Relaxed crystal structures

MnNi4Al3 (Im-3m), relaxed in r2SCAN:
{"group": "Im-3m", "cell": {"a": 5.748}, "sites": [["Mn", "2a", 0, 0, 0], ["Al", "6b", 0, 0.5, 0.5], ["Ni", "8c", 0.25, 0.25, 0.25]]}

MnNi4Be3 (P4/mmm), relaxed in r2SCAN:
{"group": "P4/mmm", "cell": {"a": 2.57, "c": 11.461}, "sites": [["Mn", "1a", 0, 0, 0], ["Ni", "2h", 0.5, 0.5, 0.1567], ["Be", "2g", 0, 0, 0.27], ["Ni", "2h", 0.5, 0.5, 0.3861], ["Be", "1b", 0, 0, 0.5]]}

MnNi4Al2Si (R-3m), relaxed in r2SCAN:
{"group": "R-3m", "cell": {"a": 4.019, "c": 19.878}, "sites": [["Mn", "3a", 0, 0, 0], ["Ni", "6c", 0, 0, 0.1293], ["Ni", "6c", 0, 0, 0.3819], ["Si", "3b", 0, 0, 0.5], ["Al", "6c", 0, 0, 0.2533]]}

MnNi4Ga3 (R-3m), relaxed in r2SCAN:
{"group": "R-3m", "cell": {"a": 4.072, "c": 20.029}, "sites": [["Mn", "3a", 0, 0, 0], ["Ni", "6c", 0, 0, 0.1276], ["Ni", "6c", 0, 0, 0.3776], ["Ga", "3b", 0, 0, 0.5], ["Ga", "6c", 0, 0, 0.2536]]}

MnNi4Al2Ge (R-3m), relaxed in r2SCAN:
{"group": "R-3m", "cell": {"a": 4.056, "c": 20.104}, "sites": [["Mn", "3a", 0, 0, 0], ["Ni", "6c", 0, 0, 0.1276], ["Ni", "6c", 0, 0, 0.3779], ["Ge", "3b", 0, 0, 0.5], ["Al", "6c", 0, 0, 0.254]]}

MnNi4Ga2Al (R-3m), relaxed in r2SCAN:
{"group": "R-3m", "cell": {"a": 4.062, "c": 20}, "sites": [["Mn", "3a", 0, 0, 0], ["Ni", "6c", 0, 0, 0.1271], ["Ni", "6c", 0, 0, 0.3766], ["Al", "3b", 0, 0, 0.5], ["Ga", "6c", 0, 0, 0.2517]]}

HfMnNi4Ga2 (R-3m), relaxed in r2SCAN:
{"group": "R-3m", "cell": {"a": 4.169, "c": 20.522}, "sites": [["Mn", "3a", 0, 0, 0], ["Ni", "6c", 0, 0, 0.1206], ["Ni", "6c", 0, 0, 0.3731], ["Hf", "3b", 0, 0, 0.5], ["Ga", "6c", 0, 0, 0.2521]]}

Mn2Ni8Ga4AlSi (R-3m), relaxed in r2SCAN:
{"group": "R-3m", "cell": {"a": 4.047, "c": 40.019}, "sites": [["Si", "3a", 0, 0, 0], ["Ni", "6c", 0, 0, 0.0578], ["Ga", "6c", 0, 0, 0.1233], ["Ni", "6c", 0, 0, 0.1865], ["Mn", "6c", 0, 0, 0.2503], ["Ni", "6c", 0, 0, 0.3155], ["Ga", "6c", 0, 0, 0.3776], ["Ni", "6c", 0, 0, 0.4395], ["Al", "3b", 0, 0, 0.5]]}

Mn2Ni8Ga3Al2Si (R-3m), relaxed in r2SCAN:
{"group": "R-3m", "cell": {"a": 4.044, "c": 39.746}, "sites": [["Si", "3a", 0, 0, 0], ["Ni", "6c", 0, 0, 0.0613], ["Al", "6c", 0, 0, 0.1247], ["Ni", "6c", 0, 0, 0.1878], ["Ga", "6c", 0, 0, 0.2511], ["Ni", "6c", 0, 0, 0.3142], ["Mn", "6c", 0, 0, 0.3752], ["Ni", "6c", 0, 0, 0.4386], ["Ga", "3b", 0, 0, 0.5]]}

Mn2Ni8Ga3Al2Si (P4mm), relaxed in r2SCAN:
{"group": "P4mm", "cell": {"a": 4.039, "c": 11.51}, "sites": [["Mn", "1a", 0, 0, 0], ["Si", "1b", 0.5, 0.5, 0.0007], ["Ni", "2c", 0.5, 0, 0.1182], ["Ga", "1a", 0, 0, 0.2484], ["Mn", "1b", 0.5, 0.5, 0.248], ["Ni", "2c", 0.5, 0, 0.3785], ["Al", "1a", 0, 0, 0.5028], ["Ga", "1b", 0.5, 0.5, 0.5006], ["Ni", "2c", 0.5, 0, 0.6283], ["Ga", "1a", 0, 0, 0.7543], ["Al", "1b", 0.5, 0.5, 0.7524], ["Ni", "2c", 0.5, 0, 0.879]]}

Mn2Ni8Ga3Al2Si (R3m), relaxed in r2SCAN:
{"group": "R3m", "cell": {"a": 4.043, "c": 39.789}, "sites": [["Mn", "3a", 0, 0, 0], ["Mn", "3a", 0, 0, 0.063], ["Ga", "3a", 0, 0, 0.1255], ["Ni", "3a", 0, 0, 0.1877], ["Al", "3a", 0, 0, 0.2503], ["Ni", "3a", 0, 0, 0.3126], ["Si", "3a", 0, 0, 0.3733], ["Ni", "3a", 0, 0, 0.4358], ["Al", "3a", 0, 0, 0.4999], ["Ni", "3a", 0, 0, 0.5631], ["Ga", "3a", 0, 0, 0.6269], ["Ni", "3a", 0, 0, 0.6917], ["Ni", "3a", 0, 0, 0.7525], ["Ni", "3a", 0, 0, 0.8138], ["Ga", "3a", 0, 0, 0.8751], ["Ni", "3a", 0, 0, 0.9367]]}
